Relaxed point defects in Mg2Sn3O8 (P63mc)

Each is one defect in a periodic cell, named by the atoms that it adds and removes. Nearby atoms may have rearranged, and its site needn't be the most stable one. Unless it was free, the lattice is the bulk crystal's, which may come from another functional.

Sn in place of one Mg atom (Mg31O128Sn49, charge +2), loosely relaxed in r2SCAN:
208
Lattice="0 -10.8165 -9.3298 0 -10.8165 9.3298 -12.4899 0 -9.3298" pbc="T T T"
O -10.911 -11.714 -16.174
Mg -9.334 -9.032 -13.967
O -10.762 -13.423 -13.684
O -9.367 -11.015 -13.682
O -11.126 -7.996 -13.667
O -6.247 -10.818 -13.565
Sn -9.368 -14.449 -12.49
Sn -10.941 -11.714 -12.502
Sn -7.779 -11.712 -12.488
Sn -10.879 -6.279 -12.367
O -10.96 -15.311 -11.536
O -6.241 -12.66 -11.536
O -10.865 -9.897 -11.528
O -7.834 -9.9 -11.545
O -4.655 -9.903 -11.535
O -9.351 -7.274 -11.526
O -10.976 -4.458 -11.523
O -9.37 -12.618 -11.37
Mg -6.249 -14.429 -10.495
Mg -9.337 -9.031 -10.468
Mg -9.365 -12.607 -9.326
Mg -3.14 -12.628 -9.321
Mg -6.256 -7.217 -9.325
O -10.779 -19.016 -8.972
O -6.259 -16.037 -9.009
O -11.105 -13.612 -9.025
O -7.652 -13.63 -9.01
O -4.867 -13.627 -9.018
O -9.365 -10.618 -9.009
O -3.13 -10.618 -9.021
O -10.755 -8.211 -9.017
O -7.975 -8.217 -9.008
O -4.516 -8.22 -9.022
O -6.23 -5.221 -9.01
O -11.098 -2.779 -9.001
O -9.404 -16.245 -8.861
O -6.256 -10.821 -8.896
O 0.001 -10.774 -8.856
O -9.369 -5.406 -8.899
Sn -10.917 -20.759 -7.832
Sn -9.337 -18.023 -7.835
Sn -10.909 -15.299 -7.836
Sn -7.825 -15.336 -7.815
Sn -4.666 -15.338 -7.827
Sn -6.251 -12.602 -7.827
Sn -10.946 -9.924 -7.82
Sn -7.787 -9.93 -7.81
Sn -4.72 -9.938 -7.83
Sn -1.572 -9.943 -7.833
Sn -9.365 -7.186 -7.824
Sn -3.153 -7.206 -7.835
Sn -10.904 -4.512 -7.822
Sn -7.824 -4.522 -7.827
O -7.798 -17.142 -6.853
O -4.715 -17.144 -6.875
O -9.377 -14.409 -6.851
O -3.126 -14.386 -6.875
O -10.9 -11.74 -6.876
O -7.836 -11.741 -6.867
O -4.65 -11.74 -6.881
O -6.238 -8.98 -6.867
O -10.966 -6.328 -6.886
O -7.774 -6.327 -6.875
O -4.691 -6.325 -6.852
O -9.363 -3.57 -6.875
O -10.966 -17.148 -6.813
O -1.579 -11.714 -6.845
O 0 -8.969 -6.809
O -9.38 -19.822 -6.693
O -6.249 -14.425 -6.701
O -9.367 -9.013 -6.699
O -3.109 -9.005 -6.693
O -6.241 -3.609 -6.701
Mg -6.237 -18.027 -5.827
Mg -9.368 -12.614 -5.826
Mg -3.129 -12.626 -5.828
Mg -6.252 -7.21 -5.827
Sn 0 -7.209 -5.778
Mg -9.361 -1.81 -5.828
Mg -6.238 -14.418 -4.653
Mg 0 -14.428 -4.656
Mg -9.365 -9.014 -4.654
Mg -6.252 -3.602 -4.653
Mg -3.156 -9.032 -4.637
O -7.636 -18.826 -4.351
O -6.245 -16.418 -4.352
O 0 -16.422 -4.361
O -7.976 -13.426 -4.354
O -1.727 -13.423 -4.353
O -3.122 -11.015 -4.352
O -11.096 -8.014 -4.359
O -6.245 -5.602 -4.351
O -4.514 -2.61 -4.355
O -4.854 -18.828 -4.347
O -10.758 -13.421 -4.345
O -4.509 -13.422 -4.349
O -9.368 -11.015 -4.347
O -7.636 -8.012 -4.348
O -4.854 -8.01 -4.35
O -1.365 -7.995 -4.337
O 0 -5.633 -4.337
O -7.981 -2.605 -4.348
O -9.403 -16.243 -4.2
O -3.126 -16.222 -4.237
O -6.244 -10.818 -4.235
O 0 -10.773 -4.204
O -9.363 -5.406 -4.238
O -3.087 -5.427 -4.2
Sn -6.24 -19.858 -3.162
Sn -7.814 -17.114 -3.167
Sn -4.659 -17.115 -3.158
Sn -1.585 -17.112 -3.181
Sn -9.361 -14.435 -3.164
Sn -3.122 -14.449 -3.16
Sn -10.947 -11.696 -3.154
Sn -7.782 -11.707 -3.163
Sn -4.711 -11.712 -3.159
Sn -1.548 -11.714 -3.171
Sn -6.25 -9.042 -3.162
Sn -10.904 -6.296 -3.181
Sn -7.831 -6.298 -3.159
Sn -4.676 -6.297 -3.166
Sn -3.129 -3.618 -3.164
Sn -4.707 -0.89 -3.164
Sn 0 -9.068 -3.039
Sn -1.611 -6.279 -3.036
O -3.114 -18.055 -2.2
O -7.792 -15.317 -2.201
O -4.707 -15.312 -2.2
O -1.53 -15.311 -2.206
O -6.248 -12.66 -2.207
O 0 -12.631 -2.207
O -10.909 -9.89 -2.198
O -7.836 -9.902 -2.206
O -4.657 -9.901 -2.214
O -1.625 -9.896 -2.198
O -3.138 -7.273 -2.195
O -9.375 -7.239 -2.199
O -7.783 -4.496 -2.199
O -4.699 -4.5 -2.201
O -1.514 -4.459 -2.192
O 0 -18.026 -2.065
O -6.247 -18.031 -2.04
O -9.366 -12.622 -2.037
O -3.119 -12.618 -2.04
O -6.243 -7.214 -2.039
O 0 -7.209 -1.998
O -3.123 -1.805 -2.037
Mg -3.128 -19.832 -1.184
Mg -6.241 -14.43 -1.166
Mg 0 -14.412 -1.187
Mg -9.362 -9.016 -1.183
Mg -3.153 -9.031 -1.138
Mg 0 -3.562 -1.136
Mg 0 -18.027 -0.079
Mg -9.35 -12.628 0.008
Mg -3.125 -12.608 0.004
Mg -6.234 -7.216 0.005
Mg 0 -7.202 0.102
O -7.623 -13.628 0.311
O -4.838 -13.63 0.32
O -1.384 -13.612 0.304
O -9.36 -10.618 0.309
O -3.124 -10.618 0.321
O -7.974 -8.221 0.308
O -4.515 -8.217 0.321
O -1.735 -8.211 0.313
O 0 -5.192 0.312
O -1.391 -2.778 0.328
O -1.711 -19.015 0.358
O 0 -16.051 0.355
O -6.234 -10.821 0.433
O 0 -10.803 0.428
O -3.122 -5.406 0.43
O -3.086 -16.246 0.469
Sn -4.664 -15.336 1.515
Sn -1.581 -15.299 1.493
Sn -6.239 -12.602 1.502
Sn 0 -12.576 1.495
Sn -7.769 -9.939 1.5
Sn -4.702 -9.93 1.519
Sn -1.543 -9.924 1.51
Sn -3.125 -7.186 1.506
Sn -1.585 -4.512 1.507
Sn 0 -1.776 1.527
O -7.839 -11.741 2.448
O -1.524 -6.328 2.444
O -1.523 -17.147 2.516
O -3.112 -14.408 2.478
O -4.655 -11.741 2.463
O -1.59 -11.74 2.454
O -6.251 -8.98 2.463
O 0 -8.975 2.454
O 0 -14.436 2.634
O -3.123 -9.013 2.631
O 0 -3.599 2.63
Mg -3.122 -12.615 3.504
Mg 0 -7.21 3.497
Mg 0 -14.381 4.689
Mg -3.124 -9.014 4.676
O -1.732 -13.421 4.986
O -3.121 -11.015 4.983
O -1.393 -8.014 4.97
O 0 -10.823 5.095
Sn 0 -9.039 6.148
Sn -1.542 -11.696 6.176
O 0.001 -12.638 7.13
O -1.581 -9.89 7.131

Mg in place of one Sn atom (Mg33O128Sn47, charge -2), relaxed in r2SCAN:
208
Lattice="0 -10.8165 -9.3298 0 -10.8165 9.3298 -12.4899 0 -9.3298" pbc="T T T"
O -10.891 -11.736 -16.214
O -12.475 -8.965 -16.234
Mg -12.483 -14.411 -13.974
Mg -9.364 -9.015 -13.984
O -12.427 -5.617 -13.752
O -12.486 -16.416 -13.672
O -10.746 -13.418 -13.68
O -9.354 -11.02 -13.686
O -11.058 -8.037 -13.709
O -12.487 -10.831 -13.566
O -6.237 -10.82 -13.555
Sn -9.357 -14.444 -12.493
Sn -10.954 -11.686 -12.491
Sn -7.778 -11.709 -12.49
Sn -10.97 -6.292 -12.524
O -10.951 -15.303 -11.536
O -12.485 -12.669 -11.546
O -6.244 -12.649 -11.526
O -10.918 -9.894 -11.547
O -7.839 -9.898 -11.535
O -4.657 -9.909 -11.532
O -9.381 -7.229 -11.546
O -10.932 -4.486 -11.517
O -12.485 -18.027 -11.357
O -9.365 -12.62 -11.368
O -12.451 -7.234 -11.401
Mg -12.482 -14.419 -10.491
Mg -6.222 -14.433 -10.509
Mg -9.397 -8.996 -10.52
Mg -9.369 -12.619 -9.32
Mg -3.117 -12.622 -9.347
Mg -6.246 -7.209 -9.31
O -10.744 -19.032 -9.038
O -12.486 -16.019 -9.025
O -6.24 -16.027 -9.013
O -11.095 -13.619 -9.005
O -7.633 -13.62 -9.019
O -4.85 -13.617 -9.01
O -9.375 -10.617 -9.024
O -3.122 -10.625 -9.004
O -10.769 -8.203 -9.01
O -7.985 -8.207 -9.025
O -4.516 -8.218 -9.023
O -6.249 -5.205 -9.019
O -11.099 -2.803 -9.016
O -9.366 -16.216 -8.898
O -12.486 -10.821 -8.896
O -6.241 -10.816 -8.896
O -0.004 -10.817 -8.898
O -9.364 -5.402 -8.894
Sn -10.946 -20.741 -7.837
Sn -9.365 -18.004 -7.837
Sn -10.914 -15.339 -7.807
Sn -7.826 -15.336 -7.83
Sn -4.66 -15.334 -7.82
Sn -6.246 -12.595 -7.829
Sn -10.956 -9.92 -7.83
Sn -7.792 -9.926 -7.841
Sn -4.703 -9.926 -7.812
Sn -1.539 -9.921 -7.808
Sn -9.375 -7.185 -7.831
Sn -3.123 -7.189 -7.831
Sn -10.911 -4.519 -7.832
Sn -7.825 -4.519 -7.817
Sn -12.489 -1.778 -7.834
O -10.962 -17.163 -6.905
O -7.774 -17.146 -6.878
O -4.708 -17.142 -6.868
O -9.363 -14.389 -6.87
O -3.121 -14.389 -6.863
O -10.897 -11.728 -6.872
O -7.844 -11.736 -6.885
O -4.664 -11.736 -6.862
O -1.583 -11.735 -6.865
O -6.259 -8.98 -6.884
O -10.942 -6.315 -6.851
O -7.778 -6.332 -6.878
O -4.73 -6.336 -6.903
O -9.369 -3.571 -6.871
O -9.354 -19.835 -6.716
O -6.246 -14.422 -6.7
O -9.37 -9.014 -6.707
O -3.129 -9.011 -6.703
O -12.487 -3.601 -6.697
O -6.24 -3.606 -6.698
Mg -6.244 -18.03 -5.829
Mg -9.375 -12.622 -5.826
Mg -3.12 -12.611 -5.826
Mg -6.241 -7.214 -5.818
Mg -0.028 -7.195 -5.773
Mg -9.363 -1.802 -5.827
Mg -9.371 -9.015 -4.656
Mg -6.254 -14.425 -4.643
Mg -3.083 -8.947 -4.587
Mg -6.198 -3.63 -4.62
O -7.624 -18.837 -4.353
O -7.982 -13.419 -4.354
O -4.516 -13.426 -4.351
O -9.369 -11.014 -4.357
O -1.35 -8.063 -4.421
O -7.653 -8.02 -4.358
O -4.885 -8.041 -4.397
O -6.238 -5.624 -4.357
O -4.493 -2.598 -4.353
O -4.849 -18.831 -4.347
O -6.244 -16.427 -4.348
O -10.771 -13.424 -4.349
O -1.734 -13.422 -4.348
O -3.125 -11.005 -4.347
O -11.099 -8.009 -4.346
O -3.142 -5.396 -4.284
O -7.956 -2.614 -4.348
O -9.355 -16.221 -4.238
O -3.122 -16.225 -4.222
O -12.487 -10.804 -4.233
O -6.251 -10.824 -4.237
O -9.359 -5.407 -4.227
Sn -6.242 -19.86 -3.156
Sn -7.848 -17.118 -3.16
Sn -4.667 -17.115 -3.155
Sn -1.579 -17.113 -3.153
Sn -9.376 -14.457 -3.166
Sn -3.121 -14.443 -3.158
Sn -10.952 -11.71 -3.168
Sn -7.784 -11.706 -3.162
Sn -4.702 -11.7 -3.166
Sn -1.533 -11.694 -3.16
Sn -12.488 -9.038 -3.155
Sn -6.236 -9.03 -3.174
Sn -0.035 -8.987 -3.193
Sn -10.896 -6.296 -3.156
Sn -7.798 -6.296 -3.165
Sn -4.568 -6.315 -3.185
Mg -1.569 -6.304 -3.231
Sn -3.059 -3.701 -3.184
Sn -4.689 -0.91 -3.161
O -3.12 -7.327 -2.292
O -1.454 -4.447 -2.297
O -3.122 -18.062 -2.203
O -7.764 -15.3 -2.216
O -4.71 -15.308 -2.202
O -1.533 -15.307 -2.2
O -6.242 -12.658 -2.213
O -12.483 -12.622 -2.187
O -10.887 -9.895 -2.215
O -7.829 -9.899 -2.213
O -4.677 -9.917 -2.19
O -1.58 -9.923 -2.185
O -9.354 -7.236 -2.206
O -7.777 -4.49 -2.199
O -4.719 -4.485 -2.227
O -6.248 -7.22 -2.052
O -6.244 -18.03 -2.034
O -9.361 -12.615 -2.041
O -3.123 -12.628 -2.036
O -3.115 -1.793 -2.048
Mg -3.122 -19.843 -1.165
Mg -6.248 -14.42 -1.167
Mg -9.355 -9.011 -1.177
Mg -3.119 -8.977 -1.212
Mg -0.029 -3.626 -1.208
Mg -0.011 -7.201 -0.109
Mg 0.001 -18.027 0.043
Mg -9.37 -12.622 0.004
Mg -3.12 -12.615 0.014
Mg -6.235 -7.206 -0.023
O -1.737 -19.036 0.303
O -7.637 -13.617 0.32
O -4.858 -13.617 0.31
O -1.387 -13.616 0.31
O -9.36 -10.621 0.306
O -3.123 -10.614 0.307
O -7.966 -8.209 0.308
O -4.515 -8.206 0.319
O -1.724 -8.203 0.32
O -0.001 -5.217 0.326
O -1.393 -2.801 0.323
O -3.127 -16.22 0.425
O -6.244 -10.819 0.433
O -3.123 -5.401 0.437
Sn -4.661 -15.335 1.503
Sn -1.58 -15.333 1.504
Sn -6.241 -12.596 1.51
Sn -0.002 -12.597 1.518
Sn -7.78 -9.926 1.5
Sn -4.698 -9.924 1.494
Sn -1.539 -9.919 1.49
Sn -3.117 -7.184 1.496
Sn -1.579 -4.519 1.504
O -1.523 -17.15 2.413
O -3.124 -14.373 2.435
O -1.598 -11.724 2.444
O -7.831 -11.734 2.458
O -4.651 -11.731 2.453
O -6.239 -8.987 2.461
O -0.003 -8.992 2.476
O -1.548 -6.315 2.481
O -0.005 -14.416 2.63
O -3.121 -9.007 2.624
Mg -3.118 -12.619 3.512
Mg 0.001 -7.207 3.493
Mg -3.118 -9.01 4.673
Mg -0.041 -14.49 4.75
O -1.723 -13.377 4.935
O -3.123 -10.994 4.974
O -1.388 -8.007 4.984
Sn -1.541 -11.716 6.16
O -1.589 -9.899 7.118
